Relaxed crystal structures

YMg32Rh31Si32 (Cm), relaxed in r2SCAN:
{"group": "Cm", "cell": {"a": 19.167, "b": 16.085, "c": 13.201, "beta": 132.95}, "sites": [["Y", "2a", 0, 0, 0], ["Mg", "2a", 0.1453, 0, 0.8072], ["Mg", "2a", 0.1513, 0, 0.321], ["Mg", "2a", 0.2178, 0, 0.1362], ["Mg", "2a", 0.2198, 0, 0.637], ["Mg", "2a", 0.6404, 0, 0.8103], ["Mg", "2a", 0.6414, 0, 0.3034], ["Mg", "2a", 0.7031, 0, 0.6001], ["Mg", "2a", 0.7172, 0, 0.1328], ["Mg", "4b", 0.1423, 0.2487, 0.3102], ["Mg", "4b", 0.1426, 0.2491, 0.8093], ["Mg", "4b", 0.2154, 0.249, 0.6319], ["Mg", "4b", 0.219, 0.2517, 0.1353], ["Mg", "4b", 0.3798, 0.3675, 0.7736], ["Mg", "4b", 0.3906, 0.1245, 0.2992], ["Mg", "4b", 0.3944, 0.3769, 0.3037], ["Mg", "4b", 0.3945, 0.1253, 0.8042], ["Mg", "4b", 0.4633, 0.3658, 0.1324], ["Mg", "4b", 0.4679, 0.1241, 0.1288], ["Mg", "4b", 0.4684, 0.3726, 0.6232], ["Mg", "4b", 0.4694, 0.1264, 0.6301], ["Rh", "2a", 0.03, 0, 0.5175], ["Rh", "2a", 0.3317, 0, 0.0732], ["Rh", "2a", 0.3355, 0, 0.578], ["Rh", "2a", 0.5281, 0, 0.5194], ["Rh", "2a", 0.5294, 0, 0.0207], ["Rh", "2a", 0.8301, 0, 0.5688], ["Rh", "2a", 0.836, 0, 0.0747], ["Rh", "4b", 0.0281, 0.2442, 0.0191], ["Rh", "4b", 0.0285, 0.2496, 0.5201], ["Rh", "4b", 0.0787, 0.1216, 0.9152], ["Rh", "4b", 0.0793, 0.3743, 0.4158], ["Rh", "4b", 0.0831, 0.1261, 0.419], ["Rh", "4b", 0.0826, 0.3742, 0.9184], ["Rh", "4b", 0.2751, 0.3672, 0.8601], ["Rh", "4b", 0.2778, 0.1228, 0.8644], ["Rh", "4b", 0.2777, 0.3754, 0.3611], ["Rh", "4b", 0.2848, 0.1252, 0.3731], ["Rh", "4b", 0.331, 0.2467, 0.0717], ["Rh", "4b", 0.3308, 0.2511, 0.5715], ["Si", "2a", 0.3696, 0, 0.9307], ["Si", "2a", 0.3709, 0, 0.4333], ["Si", "2a", 0.4921, 0, 0.3041], ["Si", "2a", 0.4944, 0, 0.8077], ["Si", "2a", 0.8184, 0, 0.88], ["Si", "2a", 0.869, 0, 0.4282], ["Si", "2a", 0.9926, 0, 0.7832], ["Si", "2a", 0.9981, 0, 0.3029], ["Si", "4b", 0.1156, 0.3725, 0.1305], ["Si", "4b", 0.1167, 0.375, 0.6328], ["Si", "4b", 0.1181, 0.1246, 0.6323], ["Si", "4b", 0.1288, 0.128, 0.1479], ["Si", "4b", 0.2363, 0.3743, 0.496], ["Si", "4b", 0.2401, 0.1233, 0.0073], ["Si", "4b", 0.2443, 0.3734, 0.0098], ["Si", "4b", 0.2453, 0.1252, 0.5129], ["Si", "4b", 0.3679, 0.251, 0.4289], ["Si", "4b", 0.3685, 0.2448, 0.928], ["Si", "4b", 0.491, 0.2496, 0.3041], ["Si", "4b", 0.494, 0.2515, 0.804]]}

ScMg32Rh31Si32 (Cm), no spin, relaxed in r2SCAN:
{"group": "Cm", "cell": {"a": 19.139, "b": 16.042, "c": 13.186, "beta": 132.9}, "sites": [["Sc", "2a", 0.0142, 0, 0.0072], ["Mg", "2a", 0.1434, 0, 0.8085], ["Mg", "2a", 0.1489, 0, 0.3194], ["Mg", "2a", 0.2213, 0, 0.1411], ["Mg", "2a", 0.22, 0, 0.6379], ["Mg", "2a", 0.6442, 0, 0.8093], ["Mg", "2a", 0.6402, 0, 0.3034], ["Mg", "2a", 0.7069, 0, 0.6101], ["Mg", "2a", 0.7166, 0, 0.1316], ["Mg", "4b", 0.1425, 0.2491, 0.3106], ["Mg", "4b", 0.1422, 0.2491, 0.8093], ["Mg", "4b", 0.2167, 0.2494, 0.6336], ["Mg", "4b", 0.2188, 0.2511, 0.1354], ["Mg", "4b", 0.3819, 0.3727, 0.78], ["Mg", "4b", 0.3915, 0.125, 0.3002], ["Mg", "4b", 0.3932, 0.3763, 0.3014], ["Mg", "4b", 0.3946, 0.1251, 0.8043], ["Mg", "4b", 0.4652, 0.3698, 0.1294], ["Mg", "4b", 0.4677, 0.1248, 0.128], ["Mg", "4b", 0.4678, 0.3736, 0.6232], ["Mg", "4b", 0.4701, 0.1268, 0.6306], ["Rh", "2a", 0.0299, 0, 0.5184], ["Rh", "2a", 0.3319, 0, 0.0732], ["Rh", "2a", 0.3359, 0, 0.5787], ["Rh", "2a", 0.529, 0, 0.5193], ["Rh", "2a", 0.5296, 0, 0.0202], ["Rh", "2a", 0.8276, 0, 0.563], ["Rh", "2a", 0.8345, 0, 0.0731], ["Rh", "4b", 0.028, 0.245, 0.0193], ["Rh", "4b", 0.0287, 0.2494, 0.52], ["Rh", "4b", 0.0787, 0.1202, 0.9168], ["Rh", "4b", 0.0794, 0.374, 0.4153], ["Rh", "4b", 0.0827, 0.1258, 0.4186], ["Rh", "4b", 0.0825, 0.3733, 0.9175], ["Rh", "4b", 0.2759, 0.3696, 0.8604], ["Rh", "4b", 0.2776, 0.1231, 0.8645], ["Rh", "4b", 0.2771, 0.3751, 0.3599], ["Rh", "4b", 0.285, 0.1248, 0.3735], ["Rh", "4b", 0.3309, 0.2478, 0.0714], ["Rh", "4b", 0.331, 0.2513, 0.5721], ["Si", "2a", 0.3697, 0, 0.9306], ["Si", "2a", 0.3723, 0, 0.4349], ["Si", "2a", 0.4921, 0, 0.3035], ["Si", "2a", 0.4958, 0, 0.8077], ["Si", "2a", 0.8388, 0, 0.8959], ["Si", "2a", 0.8683, 0, 0.4259], ["Si", "2a", 0.9882, 0, 0.7821], ["Si", "2a", 0.9965, 0, 0.3037], ["Si", "4b", 0.1156, 0.3725, 0.13], ["Si", "4b", 0.1172, 0.3747, 0.6325], ["Si", "4b", 0.1183, 0.1246, 0.633], ["Si", "4b", 0.1278, 0.1275, 0.1481], ["Si", "4b", 0.2374, 0.3748, 0.4983], ["Si", "4b", 0.2404, 0.1236, 0.0081], ["Si", "4b", 0.2437, 0.3741, 0.0085], ["Si", "4b", 0.2451, 0.125, 0.5127], ["Si", "4b", 0.3678, 0.2509, 0.4288], ["Si", "4b", 0.3678, 0.2461, 0.9275], ["Si", "4b", 0.491, 0.2504, 0.3026], ["Si", "4b", 0.493, 0.253, 0.804]]}

Mg32Rh31PbSi32 (Cm), relaxed in r2SCAN:
{"group": "Cm", "cell": {"a": 19.187, "b": 16.115, "c": 13.171, "beta": 133.07}, "sites": [["Mg", "2a", 0, 0, 0], ["Mg", "2a", 0.0009, 0, 0.5031], ["Mg", "2a", 0.0685, 0, 0.3098], ["Mg", "2a", 0.0762, 0, 0.8274], ["Mg", "2a", 0.5048, 0, 0.5039], ["Mg", "2a", 0.5088, 0, 0.0206], ["Mg", "2a", 0.5789, 0, 0.3327], ["Mg", "2a", 0.5871, 0, 0.8428], ["Mg", "4b", 0.0003, 0.2509, 0.0063], ["Mg", "4b", 0.0021, 0.2511, 0.5041], ["Mg", "4b", 0.0759, 0.2506, 0.3285], ["Mg", "4b", 0.0801, 0.2432, 0.8288], ["Mg", "4b", 0.2424, 0.128, 0.4773], ["Mg", "4b", 0.2524, 0.3743, 0.998], ["Mg", "4b", 0.2527, 0.1231, 0.9973], ["Mg", "4b", 0.2531, 0.3757, 0.499], ["Mg", "4b", 0.3207, 0.1307, 0.8223], ["Mg", "4b", 0.3273, 0.1279, 0.3174], ["Mg", "4b", 0.3271, 0.375, 0.8229], ["Mg", "4b", 0.3286, 0.3726, 0.3254], ["Rh", "2a", 0.1867, 0, 0.2604], ["Rh", "2a", 0.1907, 0, 0.766], ["Rh", "2a", 0.3887, 0, 0.2133], ["Rh", "2a", 0.6916, 0, 0.769], ["Rh", "2a", 0.6939, 0, 0.2729], ["Rh", "2a", 0.889, 0, 0.7151], ["Rh", "2a", 0.8896, 0, 0.2159], ["Rh", "4b", 0.1359, 0.1299, 0.5553], ["Rh", "4b", 0.138, 0.125, 0.0573], ["Rh", "4b", 0.1377, 0.3767, 0.5603], ["Rh", "4b", 0.1427, 0.3765, 0.066], ["Rh", "4b", 0.1894, 0.252, 0.7653], ["Rh", "4b", 0.1895, 0.2491, 0.2657], ["Rh", "4b", 0.3879, 0.2486, 0.2144], ["Rh", "4b", 0.3889, 0.2489, 0.7154], ["Rh", "4b", 0.4378, 0.1213, 0.6115], ["Rh", "4b", 0.439, 0.3741, 0.1103], ["Rh", "4b", 0.4411, 0.1249, 0.1109], ["Rh", "4b", 0.4407, 0.3741, 0.6118], ["Pb", "2a", 0.3817, 0, 0.7135], ["Si", "2a", 0.1989, 0, 0.5954], ["Si", "2a", 0.2275, 0, 0.1226], ["Si", "2a", 0.3486, 0, 0.4738], ["Si", "2a", 0.353, 0, 0.9962], ["Si", "2a", 0.7288, 0, 0.626], ["Si", "2a", 0.7333, 0, 0.1333], ["Si", "2a", 0.8519, 0, 0.999], ["Si", "2a", 0.8536, 0, 0.5008], ["Si", "4b", 0.0975, 0.1254, 0.1945], ["Si", "4b", 0.1006, 0.3763, 0.7041], ["Si", "4b", 0.1016, 0.1256, 0.701], ["Si", "4b", 0.1043, 0.3747, 0.2077], ["Si", "4b", 0.2268, 0.2499, 0.1231], ["Si", "4b", 0.2277, 0.253, 0.6229], ["Si", "4b", 0.3497, 0.2496, 0.9974], ["Si", "4b", 0.3512, 0.2486, 0.4987], ["Si", "4b", 0.4757, 0.3739, 0.3266], ["Si", "4b", 0.4764, 0.3744, 0.8276], ["Si", "4b", 0.478, 0.1243, 0.3277], ["Si", "4b", 0.4923, 0.1364, 0.842]]}

Mg32Rh31PbSi32 (Cm), relaxed in PBEsol:
{"group": "Cm", "cell": {"a": 19.119, "b": 16.084, "c": 13.102, "beta": 132.98}, "sites": [["Mg", "2a", 0, 0, 0], ["Mg", "2a", 0.0008, 0, 0.5031], ["Mg", "2a", 0.0685, 0, 0.3096], ["Mg", "2a", 0.0766, 0, 0.8281], ["Mg", "2a", 0.505, 0, 0.504], ["Mg", "2a", 0.5089, 0, 0.0199], ["Mg", "2a", 0.5791, 0, 0.333], ["Mg", "2a", 0.5868, 0, 0.8427], ["Mg", "4b", 0.0003, 0.2508, 0.0063], ["Mg", "4b", 0.0019, 0.2512, 0.5041], ["Mg", "4b", 0.0762, 0.2504, 0.3288], ["Mg", "4b", 0.0802, 0.2433, 0.8288], ["Mg", "4b", 0.2426, 0.1278, 0.4778], ["Mg", "4b", 0.2522, 0.3745, 0.9978], ["Mg", "4b", 0.2526, 0.1231, 0.9971], ["Mg", "4b", 0.2531, 0.3758, 0.4989], ["Mg", "4b", 0.3215, 0.1304, 0.8221], ["Mg", "4b", 0.3275, 0.1283, 0.3176], ["Mg", "4b", 0.3273, 0.375, 0.8231], ["Mg", "4b", 0.3289, 0.3725, 0.3256], ["Rh", "2a", 0.1866, 0, 0.2601], ["Rh", "2a", 0.191, 0, 0.7665], ["Rh", "2a", 0.3889, 0, 0.2134], ["Rh", "2a", 0.6917, 0, 0.769], ["Rh", "2a", 0.694, 0, 0.2731], ["Rh", "2a", 0.8892, 0, 0.7153], ["Rh", "2a", 0.8899, 0, 0.2161], ["Rh", "4b", 0.136, 0.1303, 0.5555], ["Rh", "4b", 0.1381, 0.125, 0.0574], ["Rh", "4b", 0.1378, 0.3768, 0.5605], ["Rh", "4b", 0.143, 0.3767, 0.0667], ["Rh", "4b", 0.1897, 0.2491, 0.2657], ["Rh", "4b", 0.1896, 0.252, 0.7653], ["Rh", "4b", 0.388, 0.2486, 0.2144], ["Rh", "4b", 0.389, 0.2489, 0.7154], ["Rh", "4b", 0.4379, 0.1214, 0.6116], ["Rh", "4b", 0.439, 0.374, 0.1104], ["Rh", "4b", 0.4412, 0.125, 0.1111], ["Rh", "4b", 0.4409, 0.3741, 0.612], ["Pb", "2a", 0.381, 0, 0.713], ["Si", "2a", 0.1983, 0, 0.5944], ["Si", "2a", 0.2281, 0, 0.1232], ["Si", "2a", 0.3487, 0, 0.4731], ["Si", "2a", 0.3531, 0, 0.9962], ["Si", "2a", 0.7293, 0, 0.6263], ["Si", "2a", 0.734, 0, 0.1339], ["Si", "2a", 0.8517, 0, 0.9986], ["Si", "2a", 0.8536, 0, 0.5005], ["Si", "4b", 0.0974, 0.1255, 0.1945], ["Si", "4b", 0.1003, 0.3763, 0.7041], ["Si", "4b", 0.1014, 0.1255, 0.701], ["Si", "4b", 0.1041, 0.3747, 0.2078], ["Si", "4b", 0.227, 0.2501, 0.1228], ["Si", "4b", 0.2281, 0.2532, 0.623], ["Si", "4b", 0.3494, 0.2496, 0.9968], ["Si", "4b", 0.351, 0.2487, 0.4983], ["Si", "4b", 0.4762, 0.3739, 0.3273], ["Si", "4b", 0.4767, 0.3743, 0.8282], ["Si", "4b", 0.4785, 0.1244, 0.3282], ["Si", "4b", 0.4926, 0.1362, 0.8424]]}

YMg32Rh31Si32 (Cm), relaxed in PBEsol:
{"group": "Cm", "cell": {"a": 19.094, "b": 16.048, "c": 13.129, "beta": 132.84}, "sites": [["Y", "2a", 0, 0, 0], ["Mg", "2a", 0.1426, 0, 0.8041], ["Mg", "2a", 0.1498, 0, 0.3184], ["Mg", "2a", 0.2163, 0, 0.1334], ["Mg", "2a", 0.2182, 0, 0.6345], ["Mg", "2a", 0.6392, 0, 0.3], ["Mg", "2a", 0.6389, 0, 0.8071], ["Mg", "2a", 0.701, 0, 0.5965], ["Mg", "2a", 0.7157, 0, 0.1299], ["Mg", "4b", 0.1403, 0.2487, 0.3072], ["Mg", "4b", 0.1406, 0.249, 0.8062], ["Mg", "4b", 0.2142, 0.2493, 0.6295], ["Mg", "4b", 0.2176, 0.2519, 0.1324], ["Mg", "4b", 0.3782, 0.3691, 0.772], ["Mg", "4b", 0.3886, 0.1245, 0.296], ["Mg", "4b", 0.3924, 0.377, 0.3], ["Mg", "4b", 0.3927, 0.125, 0.801], ["Mg", "4b", 0.4616, 0.3662, 0.1286], ["Mg", "4b", 0.4662, 0.1242, 0.1258], ["Mg", "4b", 0.4666, 0.3728, 0.6205], ["Mg", "4b", 0.4679, 0.1265, 0.6272], ["Rh", "2a", 0.0283, 0, 0.5144], ["Rh", "2a", 0.3299, 0, 0.07], ["Rh", "2a", 0.3339, 0, 0.5753], ["Rh", "2a", 0.5266, 0, 0.5164], ["Rh", "2a", 0.528, 0, 0.0178], ["Rh", "2a", 0.8276, 0, 0.5639], ["Rh", "2a", 0.8345, 0, 0.0709], ["Rh", "4b", 0.0265, 0.2442, 0.0161], ["Rh", "4b", 0.0269, 0.2498, 0.5171], ["Rh", "4b", 0.0771, 0.1216, 0.9127], ["Rh", "4b", 0.0774, 0.3742, 0.4125], ["Rh", "4b", 0.0813, 0.1262, 0.4159], ["Rh", "4b", 0.0808, 0.374, 0.9152], ["Rh", "4b", 0.2737, 0.3669, 0.8572], ["Rh", "4b", 0.276, 0.1226, 0.8614], ["Rh", "4b", 0.2759, 0.3754, 0.3576], ["Rh", "4b", 0.2833, 0.1253, 0.3706], ["Rh", "4b", 0.3292, 0.2467, 0.0684], ["Rh", "4b", 0.3292, 0.2513, 0.5685], ["Si", "2a", 0.3684, 0, 0.9279], ["Si", "2a", 0.3694, 0, 0.4303], ["Si", "2a", 0.4899, 0, 0.3003], ["Si", "2a", 0.4927, 0, 0.8042], ["Si", "2a", 0.8179, 0, 0.876], ["Si", "2a", 0.8677, 0, 0.4251], ["Si", "2a", 0.9896, 0, 0.7806], ["Si", "2a", 0.9962, 0, 0.2995], ["Si", "4b", 0.1142, 0.3724, 0.1279], ["Si", "4b", 0.1155, 0.3751, 0.6304], ["Si", "4b", 0.1166, 0.1248, 0.6298], ["Si", "4b", 0.1276, 0.128, 0.1452], ["Si", "4b", 0.2344, 0.3743, 0.4929], ["Si", "4b", 0.2378, 0.1233, 0.004], ["Si", "4b", 0.2423, 0.3737, 0.0064], ["Si", "4b", 0.2433, 0.1253, 0.51], ["Si", "4b", 0.3671, 0.2447, 0.925], ["Si", "4b", 0.3666, 0.2511, 0.4259], ["Si", "4b", 0.4887, 0.2496, 0.3002], ["Si", "4b", 0.4916, 0.2518, 0.8003]]}

Mg32Rh31InSi32 (Cm), relaxed in r2SCAN:
{"group": "Cm", "cell": {"a": 19.174, "b": 16.085, "c": 13.161, "beta": 133.08}, "sites": [["Mg", "2a", 0, 0, 0], ["Mg", "2a", 0.0021, 0, 0.5029], ["Mg", "2a", 0.0711, 0, 0.3155], ["Mg", "2a", 0.0763, 0, 0.827], ["Mg", "2a", 0.5042, 0, 0.5033], ["Mg", "2a", 0.5072, 0, 0.0149], ["Mg", "2a", 0.5789, 0, 0.3317], ["Mg", "2a", 0.5857, 0, 0.8403], ["Mg", "4b", 0.0009, 0.2506, 0.0054], ["Mg", "4b", 0.0022, 0.2508, 0.5036], ["Mg", "4b", 0.0764, 0.2505, 0.3284], ["Mg", "4b", 0.0793, 0.2454, 0.8286], ["Mg", "4b", 0.2439, 0.1268, 0.4798], ["Mg", "4b", 0.2522, 0.1235, 0.9955], ["Mg", "4b", 0.2523, 0.3743, 0.9969], ["Mg", "4b", 0.253, 0.3754, 0.4978], ["Mg", "4b", 0.3231, 0.1289, 0.8211], ["Mg", "4b", 0.3274, 0.1275, 0.3174], ["Mg", "4b", 0.3272, 0.3749, 0.8219], ["Mg", "4b", 0.3289, 0.3728, 0.3246], ["Rh", "2a", 0.1869, 0, 0.2598], ["Rh", "2a", 0.1907, 0, 0.7655], ["Rh", "2a", 0.3889, 0, 0.2127], ["Rh", "2a", 0.6917, 0, 0.7681], ["Rh", "2a", 0.6935, 0, 0.2715], ["Rh", "2a", 0.8891, 0, 0.7146], ["Rh", "2a", 0.8897, 0, 0.2153], ["Rh", "4b", 0.1369, 0.1286, 0.556], ["Rh", "4b", 0.138, 0.1249, 0.0568], ["Rh", "4b", 0.1378, 0.3764, 0.5593], ["Rh", "4b", 0.1428, 0.3762, 0.0651], ["Rh", "4b", 0.1898, 0.2492, 0.2654], ["Rh", "4b", 0.1896, 0.2517, 0.7652], ["Rh", "4b", 0.388, 0.2487, 0.2139], ["Rh", "4b", 0.3885, 0.2487, 0.7146], ["Rh", "4b", 0.4378, 0.121, 0.6112], ["Rh", "4b", 0.4394, 0.3741, 0.11], ["Rh", "4b", 0.4412, 0.1249, 0.1102], ["Rh", "4b", 0.4407, 0.3738, 0.6111], ["In", "2a", 0.3841, 0, 0.7103], ["Si", "2a", 0.2085, 0, 0.6033], ["Si", "2a", 0.2277, 0, 0.1219], ["Si", "2a", 0.3484, 0, 0.4753], ["Si", "2a", 0.3528, 0, 0.9954], ["Si", "2a", 0.7288, 0, 0.6251], ["Si", "2a", 0.7327, 0, 0.1312], ["Si", "2a", 0.8519, 0, 0.9983], ["Si", "2a", 0.8539, 0, 0.5001], ["Si", "4b", 0.0982, 0.1253, 0.1953], ["Si", "4b", 0.1007, 0.3763, 0.7032], ["Si", "4b", 0.1015, 0.1254, 0.7007], ["Si", "4b", 0.104, 0.3749, 0.2061], ["Si", "4b", 0.2269, 0.2498, 0.1225], ["Si", "4b", 0.2274, 0.2522, 0.6223], ["Si", "4b", 0.35, 0.2494, 0.9965], ["Si", "4b", 0.3513, 0.2483, 0.498], ["Si", "4b", 0.4765, 0.3739, 0.3267], ["Si", "4b", 0.4765, 0.3742, 0.827], ["Si", "4b", 0.4781, 0.1244, 0.3271], ["Si", "4b", 0.4893, 0.1334, 0.8402]]}

Mg32TiRh31Si32 (Cm), relaxed in r2SCAN:
{"group": "Cm", "cell": {"a": 19.135, "b": 16.025, "c": 13.172, "beta": 132.99}, "sites": [["Mg", "2a", 0, 0, 0], ["Mg", "2a", 0.001, 0, 0.5019], ["Mg", "2a", 0.0742, 0, 0.8242], ["Mg", "2a", 0.0801, 0, 0.3304], ["Mg", "2a", 0.5035, 0, 0.0078], ["Mg", "2a", 0.5096, 0, 0.521], ["Mg", "2a", 0.5759, 0, 0.3302], ["Mg", "2a", 0.5802, 0, 0.8351], ["Mg", "4b", 0.002, 0.25, 0.0039], ["Mg", "4b", 0.0031, 0.2494, 0.5053], ["Mg", "4b", 0.0778, 0.2492, 0.8297], ["Mg", "4b", 0.0787, 0.2491, 0.3306], ["Mg", "4b", 0.2506, 0.3741, 0.5101], ["Mg", "4b", 0.2531, 0.1242, 0.5139], ["Mg", "4b", 0.2526, 0.3751, 0.0119], ["Mg", "4b", 0.2537, 0.1277, 0.0118], ["Mg", "4b", 0.3263, 0.3751, 0.3362], ["Mg", "4b", 0.3276, 0.1245, 0.8388], ["Mg", "4b", 0.3289, 0.375, 0.8394], ["Mg", "4b", 0.3357, 0.1261, 0.3533], ["Ti", "2a", 0.2003, 0, 0.1274], ["Rh", "2a", 0.1907, 0, 0.62], ["Rh", "2a", 0.3865, 0, 0.0672], ["Rh", "2a", 0.3932, 0, 0.5777], ["Rh", "2a", 0.6908, 0, 0.1196], ["Rh", "2a", 0.6909, 0, 0.6197], ["Rh", "2a", 0.8857, 0, 0.5624], ["Rh", "2a", 0.889, 0, 0.0671], ["Rh", "4b", 0.1382, 0.1257, 0.7213], ["Rh", "4b", 0.1379, 0.3739, 0.2229], ["Rh", "4b", 0.1402, 0.1229, 0.2216], ["Rh", "4b", 0.1405, 0.3743, 0.7241], ["Rh", "4b", 0.1915, 0.2499, 0.6199], ["Rh", "4b", 0.1927, 0.2462, 0.1208], ["Rh", "4b", 0.3893, 0.249, 0.5673], ["Rh", "4b", 0.3895, 0.2516, 0.0684], ["Rh", "4b", 0.4365, 0.3751, 0.7679], ["Rh", "4b", 0.4432, 0.1252, 0.7798], ["Rh", "4b", 0.4433, 0.1288, 0.2782], ["Rh", "4b", 0.4426, 0.3769, 0.2754], ["Si", "2a", 0.2248, 0, 0.8351], ["Si", "2a", 0.2337, 0, 0.3474], ["Si", "2a", 0.3527, 0, 0.7146], ["Si", "2a", 0.3696, 0, 0.2325], ["Si", "2a", 0.7254, 0, 0.3333], ["Si", "2a", 0.7286, 0, 0.8367], ["Si", "2a", 0.8488, 0, 0.7061], ["Si", "2a", 0.8506, 0, 0.2091], ["Si", "4b", 0.0959, 0.1254, 0.9953], ["Si", "4b", 0.1025, 0.3748, 0.5066], ["Si", "4b", 0.1026, 0.1249, 0.5062], ["Si", "4b", 0.1046, 0.3729, 0.0097], ["Si", "4b", 0.2276, 0.2479, 0.3365], ["Si", "4b", 0.2293, 0.2496, 0.8377], ["Si", "4b", 0.3519, 0.2492, 0.71], ["Si", "4b", 0.353, 0.2535, 0.2121], ["Si", "4b", 0.4764, 0.3752, 0.6287], ["Si", "4b", 0.4768, 0.1257, 0.1315], ["Si", "4b", 0.48, 0.376, 0.1323], ["Si", "4b", 0.4816, 0.1251, 0.639]]}

Mg32Rh31AgSi32 (Cm), relaxed in r2SCAN:
{"group": "Cm", "cell": {"a": 19.176, "b": 16.057, "c": 13.144, "beta": 133.17}, "sites": [["Mg", "2a", 0, 0, 0], ["Mg", "2a", 0.0007, 0, 0.5006], ["Mg", "2a", 0.0721, 0, 0.3186], ["Mg", "2a", 0.0755, 0, 0.8261], ["Mg", "2a", 0.5022, 0, 0.5008], ["Mg", "2a", 0.5029, 0, 0.0056], ["Mg", "2a", 0.5767, 0, 0.3276], ["Mg", "2a", 0.5776, 0, 0.8289], ["Mg", "4b", 0.076, 0.25, 0.3271], ["Mg", "4b", 0.0778, 0.2471, 0.8276], ["Mg", "4b", 0.2473, 0.1243, 0.4868], ["Mg", "4b", 0.2505, 0.3749, 0.9932], ["Mg", "4b", 0.2506, 0.1241, 0.9928], ["Mg", "4b", 0.2506, 0.3754, 0.4936], ["Mg", "4b", 0.3244, 0.1262, 0.8177], ["Mg", "4b", 0.3264, 0.1262, 0.3171], ["Mg", "4b", 0.3261, 0.3752, 0.819], ["Mg", "4b", 0.3269, 0.3742, 0.3203], ["Mg", "4b", 0.4999, 0.2495, 0.5011], ["Mg", "4b", 0.4997, 0.2501, 0.0021], ["Rh", "2a", 0.1886, 0, 0.2624], ["Rh", "2a", 0.1888, 0, 0.7637], ["Rh", "2a", 0.3876, 0, 0.2109], ["Rh", "2a", 0.6904, 0, 0.2657], ["Rh", "2a", 0.69, 0, 0.7646], ["Rh", "2a", 0.8874, 0, 0.2118], ["Rh", "2a", 0.8875, 0, 0.7119], ["Rh", "4b", 0.1359, 0.1275, 0.5548], ["Rh", "4b", 0.1373, 0.1246, 0.0559], ["Rh", "4b", 0.1368, 0.3755, 0.5563], ["Rh", "4b", 0.1396, 0.3754, 0.0596], ["Rh", "4b", 0.1885, 0.2496, 0.2629], ["Rh", "4b", 0.1885, 0.251, 0.7631], ["Rh", "4b", 0.387, 0.2494, 0.2115], ["Rh", "4b", 0.3872, 0.2495, 0.7119], ["Rh", "4b", 0.4384, 0.1238, 0.6089], ["Rh", "4b", 0.4393, 0.125, 0.1074], ["Rh", "4b", 0.4387, 0.3745, 0.1078], ["Rh", "4b", 0.439, 0.3742, 0.6083], ["Ag", "2a", 0.3846, 0, 0.7119], ["Si", "2a", 0.2135, 0, 0.6082], ["Si", "2a", 0.2268, 0, 0.1208], ["Si", "2a", 0.3506, 0, 0.4855], ["Si", "2a", 0.3508, 0, 0.9934], ["Si", "2a", 0.7268, 0, 0.6213], ["Si", "2a", 0.7282, 0, 0.1233], ["Si", "2a", 0.8514, 0, 0.496], ["Si", "2a", 0.8506, 0, 0.9951], ["Si", "4b", 0.0989, 0.125, 0.1969], ["Si", "4b", 0.0998, 0.1253, 0.6987], ["Si", "4b", 0.0998, 0.3759, 0.7001], ["Si", "4b", 0.1012, 0.3749, 0.2011], ["Si", "4b", 0.2262, 0.2497, 0.1206], ["Si", "4b", 0.2266, 0.2511, 0.6207], ["Si", "4b", 0.349, 0.2492, 0.4942], ["Si", "4b", 0.3491, 0.2497, 0.9937], ["Si", "4b", 0.4756, 0.3745, 0.3247], ["Si", "4b", 0.4759, 0.3747, 0.8253], ["Si", "4b", 0.4766, 0.1248, 0.3248], ["Si", "4b", 0.4834, 0.1307, 0.8325]]}

Mg32MnRh31Si32 (Cm), relaxed in r2SCAN:
{"group": "Cm", "cell": {"a": 19.151, "b": 16.022, "c": 13.152, "beta": 133.18}, "sites": [["Mg", "2a", 0, 0, 0], ["Mg", "2a", 0.0002, 0, 0.5001], ["Mg", "2a", 0.0755, 0, 0.8264], ["Mg", "2a", 0.0782, 0, 0.3271], ["Mg", "2a", 0.5013, 0, 0.003], ["Mg", "2a", 0.5029, 0, 0.5062], ["Mg", "2a", 0.5757, 0, 0.3272], ["Mg", "2a", 0.5775, 0, 0.8289], ["Mg", "4b", 0.0005, 0.2499, 0.0007], ["Mg", "4b", 0.001, 0.2496, 0.5014], ["Mg", "4b", 0.0767, 0.2494, 0.8274], ["Mg", "4b", 0.0771, 0.2496, 0.3276], ["Mg", "4b", 0.2498, 0.3747, 0.5084], ["Mg", "4b", 0.2512, 0.1243, 0.5094], ["Mg", "4b", 0.2513, 0.1259, 0.0101], ["Mg", "4b", 0.2507, 0.375, 0.0092], ["Mg", "4b", 0.3259, 0.3751, 0.3345], ["Mg", "4b", 0.3267, 0.1248, 0.8359], ["Mg", "4b", 0.327, 0.375, 0.836], ["Mg", "4b", 0.3296, 0.1255, 0.341], ["Mn", "2a", 0.1922, 0, 0.1214], ["Rh", "2a", 0.1897, 0, 0.6169], ["Rh", "2a", 0.3864, 0, 0.065], ["Rh", "2a", 0.3894, 0, 0.5687], ["Rh", "2a", 0.6893, 0, 0.1164], ["Rh", "2a", 0.6892, 0, 0.6164], ["Rh", "2a", 0.886, 0, 0.562], ["Rh", "2a", 0.8874, 0, 0.0644], ["Rh", "4b", 0.1374, 0.1252, 0.7197], ["Rh", "4b", 0.1372, 0.3744, 0.2199], ["Rh", "4b", 0.1381, 0.1243, 0.2186], ["Rh", "4b", 0.1381, 0.3747, 0.7203], ["Rh", "4b", 0.19, 0.2498, 0.6172], ["Rh", "4b", 0.1905, 0.2484, 0.1173], ["Rh", "4b", 0.3879, 0.2498, 0.5647], ["Rh", "4b", 0.3882, 0.2508, 0.0651], ["Rh", "4b", 0.4375, 0.3754, 0.7687], ["Rh", "4b", 0.4405, 0.1251, 0.7738], ["Rh", "4b", 0.4403, 0.1264, 0.2732], ["Rh", "4b", 0.4404, 0.376, 0.2723], ["Si", "2a", 0.2254, 0, 0.8336], ["Si", "2a", 0.2295, 0, 0.3362], ["Si", "2a", 0.3509, 0, 0.7094], ["Si", "2a", 0.3554, 0, 0.2155], ["Si", "2a", 0.7253, 0, 0.3321], ["Si", "2a", 0.7268, 0, 0.8337], ["Si", "2a", 0.8489, 0, 0.7055], ["Si", "2a", 0.8497, 0, 0.2068], ["Si", "4b", 0.0979, 0.1249, 0.9984], ["Si", "4b", 0.101, 0.1249, 0.503], ["Si", "4b", 0.1007, 0.3747, 0.5031], ["Si", "4b", 0.1015, 0.374, 0.0043], ["Si", "4b", 0.2268, 0.2491, 0.334], ["Si", "4b", 0.2275, 0.2498, 0.8347], ["Si", "4b", 0.3504, 0.2498, 0.7072], ["Si", "4b", 0.3512, 0.2514, 0.2083], ["Si", "4b", 0.4762, 0.1251, 0.129], ["Si", "4b", 0.4762, 0.3754, 0.6278], ["Si", "4b", 0.4781, 0.1251, 0.6317], ["Si", "4b", 0.4778, 0.3757, 0.1293]]}
